Relaxed structures: Cs2Li2ZrSe4

In Cs2Li2ZrSe4, a fraction x of the Cs atoms was replaced by K. Every composition used one cell of 9 atoms with 2 of these sites, and the atoms and the lattice relaxed.

Cs2Li2ZrSe4 (C222), relaxed in vdW-DF2 (SIESTA):
{"group": "C222", "cell": {"a": 6.511, "b": 14.584, "c": 6.5}, "sites": [["Cs", "4k", 0.25, 0.25, 0.2681], ["Li", "2a", 0, 0, 0], ["Li", "2c", 0, 0.5, 0.5], ["Se", "8l", 0.2337, 0.4023, 0.7672], ["Zr", "2b", 0, 0.5, 0]]}

CsKLi2ZrSe4 (P2), relaxed in PBEsol (our DFT code):
{"group": "P2", "cell": {"a": 6.26, "b": 6.231, "c": 7.385, "beta": 112.17}, "sites": [["Cs", "1b", 0, 0.2699, 0.5], ["K", "1d", 0.5, 0.7583, 0.5], ["Li", "1a", 0, 0.9946, 0], ["Li", "1c", 0.5, 0.4965, 0], ["Se", "2e", 0.1739, 0.7606, 0.7945], ["Se", "2e", 0.3565, 0.2315, 0.205], ["Zr", "1c", 0.5, 0.9963, 0]]}

CsKLi2ZrSe4 (P2), relaxed in vdW-DF2 (SIESTA):
{"group": "P2", "cell": {"a": 6.479, "b": 6.422, "c": 7.626, "beta": 111.08}, "sites": [["Cs", "1b", 0, 0.2737, 0.5], ["K", "1d", 0.5, 0.7603, 0.5], ["Li", "1a", 0, 0.9912, 0], ["Li", "1c", 0.5, 0.4965, 0], ["Se", "2e", 0.1821, 0.7617, 0.7958], ["Se", "2e", 0.3525, 0.2293, 0.2022], ["Zr", "1c", 0.5, 0.9962, 0]]}

K2Li2ZrSe4 (C222), relaxed in PBEsol (our DFT code):
{"group": "C222", "cell": {"a": 6.132, "b": 13.31, "c": 6.111}, "sites": [["K", "4k", 0.25, 0.25, 0.2572], ["Li", "2a", 0, 0, 0], ["Li", "2c", 0, 0.5, 0.5], ["Se", "8l", 0.2382, 0.3932, 0.7614], ["Zr", "2b", 0, 0.5, 0]]}

K2Li2ZrSe4 (C222), relaxed in vdW-DF2 (SIESTA):
{"group": "C222", "cell": {"a": 6.302, "b": 13.85, "c": 6.277}, "sites": [["K", "4k", 0.25, 0.25, 0.2584], ["Li", "2a", 0, 0, 0], ["Li", "2c", 0, 0.5, 0.5], ["Se", "8l", 0.2368, 0.394, 0.7624], ["Zr", "2b", 0, 0.5, 0]]}
